Relaxed structures from a DFT study of Al on Ga's site at the threading edge (a-type) dislocation in GaN (P63mc)

They can include metastable forms and reference structures, such as a clean host or a free molecule. Learned potentials proposed many of the starting structures, and made any amorphous part.

The defect in the dipole's cell (AlGa339N340), relaxed in r2SCAN:
680
Lattice="27.1054 0 -0.0001 1.511 27.6512 -0.0001 0 0 10.3674" pbc="T T T"
Ga 12.819 1.768 -0.001
Ga 26.248 1.753 0
Ga 2.555 1.933 -0.001
Ga 9.426 1.945 -0.001
Ga 4.121 4.735 0.001
Ga 7.867 4.753 0.001
Ga 17.974 9.808 0.002
Ga 21.074 9.774 0.002
Ga 14.91 9.946 0.001
Ga 24.166 9.851 0.002
Ga 27.195 10.046 0.001
Ga 11.895 10.133 0.001
Ga 19.519 12.545 0.003
Ga 22.58 12.566 0.003
Ga 16.496 12.695 0.002
Ga 25.589 12.766 0.001
Ga 13.501 12.899 0.001
Ga 1.444 13.059 0
Ga 10.527 13.127 0.001
Ga 4.452 13.268 0
Ga 7.514 13.289 0
Ga 21.038 15.258 0.001
Ga 18.053 15.424 0.001
Ga 24.019 15.467 0.001
Ga 15.08 15.667 0.002
Ga 26.98 15.769 0.001
Ga 12.081 15.866 0.003
Ga 2.895 15.975 0.003
Ga 9.046 16.018 0.003
Ga 5.97 16.059 0.002
Ga 16.734 18.418 0.005
Ga 25.326 18.478 0.005
Ga 13.702 18.607 0.004
Ga 1.27 18.684 0.004
Ga 10.624 18.748 0.003
Ga 4.377 18.797 0.002
Ga 7.507 18.821 0.013
Ga 18.85 21.111 0.002
Ga 23.208 21.133 0
Ga 15.575 21.287 0
Ga 26.499 21.333 -0.001
Ga 12.338 21.447 0
Ga 2.655 21.488 0
Ga 9.113 21.539 0.01
Ga 5.897 21.555 0.01
Ga 21.031 23.699 0.005
Ga 17.526 23.896 0.004
Ga 24.544 23.914 0.004
Ga 14.144 24.076 0
Ga 27.947 24.099 0
Ga 4.198 24.24 -0.001
Ga 10.807 24.224 -0.001
Ga 7.506 24.283 -0.001
Ga 19.345 26.493 -0.001
Ga 22.719 26.494 -0.001
Ga 15.94 26.661 0.001
Ga 26.139 26.665 0.001
Ga 2.443 26.84 0.001
Ga 12.553 26.836 0.001
Ga 5.834 26.991 -0.001
Ga 9.175 26.99 -0.001
N 17.977 9.817 1.947
N 21.078 9.78 1.946
N 24.171 9.859 1.945
N 14.906 9.957 1.948
N 11.877 10.149 1.947
N 27.211 10.055 1.944
N 3.035 10.379 1.925
N 8.943 10.422 1.925
N 5.988 10.653 1.902
N 19.526 12.561 1.938
N 22.573 12.582 1.937
N 16.503 12.707 1.943
N 25.582 12.777 1.94
N 13.509 12.919 1.946
N 1.436 13.069 1.938
N 10.532 13.141 1.94
N 4.439 13.299 1.931
N 7.526 13.319 1.932
N 21.037 15.293 1.921
N 18.047 15.43 1.933
N 24.023 15.473 1.932
N 15.083 15.687 1.945
N 26.974 15.784 1.942
N 12.087 15.883 1.945
N 2.887 15.993 1.941
N 9.055 16.041 1.942
N 5.973 16.078 1.941
N 19.573 18.109 1.911
N 22.487 18.126 1.91
N 16.692 18.441 1.942
N 25.365 18.498 1.94
N 13.683 18.623 1.946
N 1.286 18.696 1.944
N 4.383 18.803 1.945
N 10.622 18.759 1.946
N 18.587 21.154 1.931
N 23.466 21.174 1.93
N 26.582 21.341 1.949
N 19.521 1.532 1.964
N 16.192 1.588 1.965
N 22.858 1.574 1.965
N 12.817 1.745 1.965
N 26.251 1.725 1.964
N 2.56 1.909 1.967
N 9.421 1.924 1.968
N 5.995 2.086 1.974
N 17.881 4.279 1.96
N 21.165 4.265 1.96
N 24.473 4.335 1.961
N 14.585 4.372 1.961
N 0.731 4.495 1.964
N 11.242 4.536 1.964
N 4.168 4.707 1.972
N 7.818 4.727 1.973
N 19.524 7.01 1.954
N 22.734 7.031 1.954
N 16.322 7.075 1.955
N 25.955 7.145 1.955
N 13.12 7.215 1.956
N 2.093 7.362 1.953
N 9.892 7.415 1.954
N 5.212 7.798 1.952
N 6.781 7.809 1.953
N 7.51 18.867 1.964
N 15.489 21.3 1.95
N 12.307 21.447 1.953
N 2.686 21.482 1.953
N 5.939 21.528 1.97
N 9.073 21.515 1.97
N 21.031 23.639 1.981
N 17.512 23.885 1.969
N 24.558 23.899 1.969
N 14.134 24.061 1.962
N 27.957 24.079 1.961
N 4.204 24.216 1.961
N 10.803 24.204 1.961
N 7.507 24.267 1.959
N 19.35 26.461 1.97
N 22.714 26.461 1.97
N 15.939 26.636 1.966
N 26.141 26.635 1.966
N 2.445 26.81 1.964
N 12.552 26.811 1.965
N 5.831 26.965 1.966
N 9.179 26.966 1.967
Ga 19.915 19.935 2.496
Ga 22.142 19.95 2.494
Ga 17.85 0.674 2.591
Ga 21.192 0.672 2.591
Ga 14.471 0.826 2.592
Ga 24.586 0.823 2.592
Ga 0.889 0.997 2.593
Ga 11.083 1.001 2.593
Ga 4.308 1.169 2.591
Ga 7.68 1.171 2.591
Ga 16.216 3.438 2.591
Ga 19.52 3.381 2.592
Ga 22.831 3.422 2.591
Ga 12.88 3.588 2.592
Ga 26.186 3.564 2.592
Ga 2.483 3.75 2.596
Ga 9.498 3.769 2.596
Ga 5.995 3.966 2.597
Ga 17.908 6.123 2.593
Ga 21.135 6.107 2.592
Ga 14.685 6.217 2.592
Ga 24.374 6.176 2.592
Ga 0.529 6.332 2.591
Ga 11.449 6.378 2.591
Ga 3.818 6.532 2.592
Ga 8.175 6.554 2.594
Ga 19.519 8.849 2.595
Ga 16.401 8.917 2.596
Ga 22.65 8.869 2.595
Ga 25.758 8.981 2.596
Ga 13.323 9.059 2.596
Ga 1.701 9.188 2.597
Ga 10.291 9.249 2.597
Ga 4.611 9.556 2.59
Ga 7.378 9.573 2.59
Ga 17.979 11.649 2.595
Ga 21.057 11.609 2.594
Ga 24.132 11.691 2.595
Ga 14.944 11.801 2.595
Ga 27.153 11.897 2.593
Ga 11.945 12.001 2.594
Ga 3.009 12.2 2.593
Ga 8.973 12.244 2.593
Ga 5.988 12.409 2.593
Ga 19.512 14.378 2.592
Ga 22.575 14.398 2.591
Ga 16.498 14.54 2.593
Ga 25.583 14.607 2.591
Ga 13.523 14.767 2.593
Ga 1.439 14.9 2.593
Ga 10.527 14.975 2.593
Ga 4.449 15.104 2.595
Ga 7.507 15.124 2.595
Ga 21.036 17.09 2.576
Ga 18.057 17.248 2.588
Ga 24.014 17.289 2.588
Ga 15.129 17.533 2.593
Ga 26.938 17.62 2.593
Ga 12.113 17.72 2.593
Ga 2.863 17.815 2.594
Ga 5.958 17.901 2.593
Ga 9.046 17.866 2.592
Ga 16.981 20.263 2.588
Ga 25.082 20.313 2.588
Ga 1.121 20.519 2.588
Ga 13.854 20.454 2.587
Ga 4.318 20.629 2.588
Al 7.504 20.649 2.586
Ga 10.68 20.589 2.588
Ga 19.158 22.912 2.593
Ga 22.906 22.93 2.592
Ga 15.761 23.119 2.586
Ga 26.318 23.156 2.586
Ga 2.564 23.31 2.589
Ga 12.431 23.277 2.588
Ga 5.87 23.373 2.588
Ga 9.138 23.361 2.588
Ga 21.031 25.545 2.588
Ga 17.598 25.719 2.591
Ga 24.472 25.73 2.591
Ga 14.205 25.895 2.591
Ga 27.886 25.91 2.591
Ga 10.834 26.047 2.591
Ga 4.17 26.057 2.591
Ga 7.506 26.109 2.59
N 17.912 6.127 4.546
N 21.128 6.114 4.546
N 14.71 6.217 4.545
N 24.349 6.181 4.545
N 0.448 6.323 4.541
N 11.533 6.365 4.542
N 3.562 6.49 4.522
N 8.437 6.511 4.523
N 19.516 8.843 4.539
N 16.403 8.907 4.539
N 22.644 8.863 4.538
N 13.341 9.043 4.538
N 25.742 8.969 4.536
N 1.663 9.168 4.532
N 10.333 9.225 4.534
N 4.539 9.54 4.502
N 7.454 9.557 4.503
N 17.968 11.632 4.534
N 21.057 11.595 4.533
N 24.141 11.674 4.533
N 14.938 11.784 4.537
N 27.159 11.882 4.534
N 11.942 11.98 4.537
N 3.005 12.194 4.524
N 8.979 12.236 4.525
N 5.99 12.373 4.513
N 19.5 14.349 4.523
N 22.589 14.37 4.523
N 16.493 14.528 4.532
N 25.591 14.597 4.53
N 13.516 14.748 4.538
N 1.445 14.89 4.532
N 10.522 14.96 4.535
N 4.454 15.085 4.529
N 7.5 15.105 4.53
N 21.038 17.013 4.493
N 18.083 17.245 4.517
N 23.991 17.288 4.516
N 15.148 17.518 4.538
N 26.921 17.611 4.536
N 12.119 17.709 4.54
N 2.856 17.806 4.537
N 9.049 17.849 4.538
N 5.949 17.886 4.537
N 20.245 19.857 4.544
N 21.814 19.868 4.543
N 17.133 20.251 4.546
N 24.935 20.304 4.544
N 13.903 20.451 4.548
N 28.178 20.521 4.546
N 4.294 20.633 4.545
N 10.702 20.589 4.545
N 7.502 20.654 4.491
N 17.846 0.698 4.559
N 21.196 0.698 4.558
N 14.471 0.85 4.556
N 24.585 0.851 4.556
N 0.887 1.027 4.557
N 11.085 1.026 4.558
N 4.312 1.203 4.562
N 7.675 1.202 4.562
N 19.519 3.397 4.553
N 22.829 3.442 4.553
N 16.217 3.454 4.553
N 12.888 3.602 4.553
N 26.177 3.584 4.553
N 2.47 3.765 4.561
N 9.512 3.779 4.561
N 5.995 4.026 4.573
N 19.207 22.938 4.565
N 22.859 22.958 4.564
N 15.783 23.129 4.556
N 26.297 23.17 4.555
N 2.555 23.329 4.553
N 12.438 23.292 4.553
N 5.863 23.398 4.55
N 9.143 23.384 4.551
N 21.031 25.578 4.566
N 17.603 25.74 4.559
N 24.467 25.755 4.559
N 14.207 25.918 4.556
N 27.883 25.938 4.556
N 4.17 26.088 4.556
N 7.505 26.132 4.556
N 10.833 26.074 4.557
Ga 4.884 7.715 5.086
Ga 7.111 7.731 5.087
Ga 16.188 1.613 5.182
Ga 19.52 1.554 5.182
Ga 22.86 1.603 5.183
Ga 12.819 1.768 5.183
Ga 26.248 1.753 5.183
Ga 2.555 1.933 5.183
Ga 9.426 1.945 5.183
Ga 5.995 2.12 5.18
Ga 17.881 4.293 5.181
Ga 21.162 4.281 5.182
Ga 14.592 4.386 5.18
Ga 24.466 4.353 5.18
Ga 0.71 4.509 5.178
Ga 11.263 4.545 5.178
Ga 4.121 4.735 5.184
Ga 7.867 4.753 5.185
Ga 19.522 7.014 5.182
Ga 22.72 7.036 5.182
Ga 16.334 7.077 5.182
Ga 25.911 7.146 5.18
Ga 13.166 7.212 5.179
Ga 1.946 7.353 5.18
Ga 10.043 7.403 5.18
Ga 17.974 9.808 5.186
Ga 21.074 9.774 5.186
Ga 14.91 9.946 5.185
Ga 24.166 9.851 5.186
Ga 27.195 10.046 5.185
Ga 11.895 10.133 5.185
Ga 3.013 10.377 5.18
Ga 8.969 10.418 5.18
Ga 5.99 10.577 5.168
Ga 19.519 12.545 5.187
Ga 22.58 12.566 5.187
Ga 16.496 12.695 5.185
Ga 25.589 12.766 5.184
Ga 13.501 12.899 5.185
Ga 1.444 13.059 5.183
Ga 10.527 13.127 5.184
Ga 4.452 13.268 5.183
Ga 7.514 13.289 5.184
Ga 21.038 15.258 5.184
Ga 18.053 15.424 5.185
Ga 24.019 15.467 5.184
Ga 15.08 15.667 5.185
Ga 26.98 15.769 5.185
Ga 12.081 15.866 5.187
Ga 2.895 15.975 5.186
Ga 9.046 16.019 5.187
Ga 5.97 16.059 5.187
Ga 19.648 18.094 5.182
Ga 22.415 18.111 5.182
Ga 16.734 18.418 5.189
Ga 25.326 18.478 5.189
Ga 13.702 18.607 5.188
Ga 1.269 18.684 5.188
Ga 10.624 18.748 5.188
Ga 4.377 18.796 5.187
Ga 7.507 18.825 5.176
Ga 18.85 21.111 5.185
Ga 23.208 21.133 5.184
Ga 15.575 21.287 5.183
Ga 26.499 21.333 5.183
Ga 12.338 21.447 5.184
Ga 2.655 21.488 5.184
Ga 9.111 21.537 5.174
Ga 5.899 21.553 5.174
Ga 21.031 23.699 5.189
Ga 17.526 23.896 5.188
Ga 24.544 23.914 5.188
Ga 14.144 24.076 5.184
Ga 27.948 24.099 5.184
Ga 4.198 24.24 5.183
Ga 10.807 24.224 5.183
Ga 7.506 24.283 5.184
Ga 19.345 26.493 5.183
Ga 22.719 26.495 5.183
Ga 15.94 26.661 5.185
Ga 26.139 26.665 5.185
Ga 2.443 26.84 5.184
Ga 12.553 26.836 5.184
Ga 5.834 26.991 5.183
Ga 9.176 26.99 5.183
N 19.521 1.532 7.147
N 16.192 1.588 7.149
N 22.857 1.575 7.148
N 12.817 1.746 7.148
N 26.251 1.725 7.148
N 17.881 4.279 7.144
N 21.165 4.265 7.143
N 24.473 4.335 7.144
N 14.586 4.372 7.145
N 0.73 4.495 7.147
N 11.242 4.536 7.148
N 19.524 7.01 7.138
N 22.734 7.031 7.138
N 16.322 7.075 7.139
N 25.955 7.145 7.139
N 13.12 7.214 7.14
N 2.093 7.361 7.136
N 9.892 7.415 7.138
N 5.212 7.798 7.135
N 6.781 7.809 7.136
N 17.977 9.817 7.131
N 21.078 9.78 7.13
N 24.171 9.859 7.129
N 14.906 9.957 7.132
N 11.878 10.148 7.13
N 27.211 10.055 7.127
N 3.035 10.378 7.109
N 8.943 10.421 7.109
N 5.988 10.653 7.085
N 19.526 12.561 7.122
N 22.573 12.582 7.121
N 16.503 12.707 7.126
N 25.582 12.776 7.124
N 13.509 12.918 7.13
N 1.436 13.069 7.122
N 10.533 13.139 7.124
N 4.438 13.296 7.115
N 7.526 13.317 7.115
N 21.037 15.293 7.105
N 18.047 15.43 7.117
N 24.022 15.472 7.116
N 15.083 15.687 7.129
N 26.974 15.784 7.125
N 12.087 15.883 7.128
N 2.886 15.992 7.124
N 9.057 16.036 7.127
N 5.97 16.073 7.126
N 19.573 18.109 7.095
N 22.487 18.126 7.094
N 16.693 18.441 7.126
N 25.364 18.498 7.124
N 13.684 18.623 7.13
N 1.285 18.696 7.128
N 4.383 18.803 7.131
N 7.51 18.826 7.123
N 10.622 18.759 7.132
N 18.588 21.154 7.115
N 23.465 21.175 7.113
N 15.491 21.3 7.134
N 26.58 21.341 7.133
N 12.314 21.447 7.137
N 2.68 21.483 7.137
N 5.902 21.549 7.129
N 9.11 21.536 7.129
N 14.136 24.061 7.145
N 27.956 24.08 7.145
N 4.2 24.221 7.145
N 10.807 24.209 7.145
N 7.507 24.267 7.145
N 15.94 26.637 7.15
N 26.141 26.636 7.149
N 2.443 26.812 7.148
N 12.553 26.813 7.148
N 5.831 26.966 7.15
N 2.56 1.909 7.151
N 9.421 1.925 7.151
N 5.995 2.086 7.158
N 4.168 4.707 7.156
N 7.818 4.727 7.157
N 21.031 23.639 7.165
N 17.512 23.885 7.153
N 24.557 23.899 7.152
N 19.35 26.461 7.154
N 22.714 26.461 7.154
N 9.18 26.966 7.15
Ga 19.915 19.935 7.679
Ga 22.142 19.95 7.678
Ga 17.85 0.674 7.775
Ga 21.192 0.672 7.775
Ga 14.471 0.827 7.776
Ga 24.585 0.823 7.776
Ga 0.888 0.999 7.777
Ga 11.084 1.003 7.777
Ga 4.308 1.169 7.775
Ga 7.68 1.171 7.775
Ga 16.217 3.438 7.775
Ga 19.52 3.381 7.775
Ga 22.831 3.422 7.775
Ga 12.88 3.588 7.776
Ga 26.186 3.564 7.776
Ga 2.483 3.75 7.78
Ga 9.498 3.769 7.78
Ga 5.995 3.966 7.781
Ga 17.908 6.123 7.776
Ga 21.135 6.107 7.776
Ga 14.685 6.217 7.776
Ga 24.374 6.176 7.775
Ga 0.529 6.332 7.775
Ga 11.449 6.378 7.775
Ga 3.818 6.532 7.776
Ga 8.175 6.554 7.777
Ga 19.519 8.849 7.779
Ga 16.401 8.917 7.779
Ga 22.65 8.869 7.779
Ga 25.758 8.981 7.78
Ga 13.323 9.059 7.78
Ga 1.701 9.188 7.781
Ga 10.291 9.248 7.781
Ga 4.611 9.555 7.774
Ga 7.378 9.572 7.774
Ga 17.979 11.649 7.779
Ga 21.057 11.609 7.778
Ga 24.132 11.691 7.778
Ga 14.945 11.8 7.779
Ga 27.152 11.897 7.777
Ga 11.946 12 7.777
Ga 3.008 12.199 7.776
Ga 8.973 12.243 7.777
Ga 5.988 12.409 7.776
Ga 19.512 14.378 7.776
Ga 22.575 14.398 7.775
Ga 16.499 14.54 7.776
Ga 25.583 14.607 7.775
Ga 13.524 14.767 7.776
Ga 1.438 14.9 7.776
Ga 10.529 14.972 7.777
Ga 4.447 15.101 7.779
Ga 7.507 15.122 7.779
Ga 21.036 17.09 7.76
Ga 18.057 17.248 7.772
Ga 24.014 17.289 7.771
Ga 15.13 17.533 7.777
Ga 26.937 17.62 7.777
Ga 12.115 17.72 7.777
Ga 2.861 17.814 7.778
Ga 5.955 17.894 7.777
Ga 9.049 17.86 7.777
Ga 16.983 20.263 7.772
Ga 25.081 20.313 7.772
Ga 13.857 20.454 7.771
Ga 28.223 20.519 7.772
Ga 4.31 20.63 7.773
Ga 10.688 20.59 7.773
Ga 7.504 20.65 7.773
Ga 19.159 22.912 7.777
Ga 22.905 22.93 7.776
Ga 15.762 23.119 7.769
Ga 26.317 23.156 7.77
Ga 2.562 23.311 7.772
Ga 12.433 23.278 7.772
Ga 5.865 23.38 7.773
Ga 9.143 23.368 7.773
Ga 21.031 25.545 7.772
Ga 17.599 25.719 7.775
Ga 24.472 25.731 7.775
Ga 14.205 25.895 7.775
Ga 27.885 25.911 7.775
Ga 4.168 26.06 7.774
Ga 7.506 26.11 7.774
Ga 10.836 26.05 7.774
N 17.846 0.698 9.742
N 21.196 0.698 9.742
N 14.471 0.85 9.74
N 24.585 0.851 9.74
N 0.887 1.027 9.741
N 11.085 1.026 9.742
N 4.313 1.202 9.746
N 7.675 1.202 9.746
N 19.519 3.397 9.736
N 22.829 3.442 9.736
N 16.217 3.454 9.737
N 12.888 3.602 9.737
N 26.177 3.584 9.737
N 2.47 3.765 9.744
N 9.512 3.779 9.745
N 17.912 6.127 9.73
N 21.128 6.114 9.729
N 14.71 6.217 9.729
N 24.349 6.181 9.728
N 0.448 6.323 9.725
N 11.534 6.365 9.726
N 3.562 6.49 9.705
N 8.437 6.511 9.706
N 19.516 8.843 9.723
N 16.403 8.907 9.723
N 22.644 8.863 9.722
N 13.341 9.043 9.722
N 25.742 8.969 9.72
N 1.663 9.168 9.716
N 10.333 9.225 9.718
N 4.539 9.54 9.686
N 7.454 9.557 9.687
N 17.968 11.632 9.718
N 21.057 11.595 9.717
N 24.141 11.674 9.716
N 14.938 11.784 9.72
N 27.159 11.882 9.717
N 11.942 11.98 9.721
N 3.005 12.194 9.708
N 8.979 12.236 9.709
N 5.99 12.373 9.697
N 19.5 14.349 9.707
N 22.589 14.37 9.706
N 16.493 14.528 9.715
N 25.591 14.597 9.714
N 13.516 14.748 9.721
N 1.445 14.89 9.716
N 10.522 14.961 9.719
N 4.454 15.085 9.713
N 7.5 15.105 9.714
N 21.038 17.013 9.677
N 18.083 17.245 9.701
N 23.991 17.288 9.7
N 15.148 17.518 9.722
N 26.922 17.611 9.719
N 12.119 17.709 9.723
N 2.857 17.807 9.721
N 5.952 17.889 9.723
N 9.045 17.852 9.725
N 20.245 19.857 9.728
N 21.815 19.868 9.727
N 17.133 20.251 9.73
N 24.935 20.304 9.728
N 13.903 20.451 9.732
N 28.179 20.521 9.731
N 4.298 20.636 9.732
N 10.699 20.591 9.732
N 7.502 20.654 9.725
N 19.207 22.938 9.749
N 22.859 22.958 9.748
N 15.783 23.129 9.74
N 26.297 23.17 9.739
N 2.555 23.329 9.736
N 12.439 23.292 9.737
N 5.863 23.395 9.737
N 9.144 23.381 9.737
N 21.031 25.578 9.749
N 17.603 25.74 9.743
N 24.467 25.755 9.742
N 14.207 25.918 9.74
N 27.882 25.938 9.74
N 4.17 26.088 9.74
N 7.505 26.131 9.739
N 10.833 26.074 9.741
N 5.995 4.026 9.757
Ga 4.885 7.715 10.269
Ga 7.111 7.731 10.271
Ga 16.188 1.613 10.366
Ga 19.52 1.554 10.366
Ga 22.86 1.603 10.366
Ga 5.995 2.12 10.364
Ga 17.881 4.293 10.365
Ga 21.162 4.281 10.365
Ga 14.592 4.386 10.364
Ga 24.466 4.353 10.364
Ga 0.711 4.509 10.362
Ga 11.263 4.545 10.361
Ga 19.522 7.014 10.366
Ga 22.72 7.036 10.365
Ga 16.334 7.077 10.365
Ga 25.911 7.146 10.364
Ga 13.166 7.212 10.363
Ga 1.946 7.353 10.364
Ga 10.043 7.403 10.364
Ga 3.013 10.377 10.364
Ga 8.969 10.418 10.364
Ga 5.99 10.577 10.352
Ga 19.648 18.094 10.366
Ga 22.415 18.111 10.366
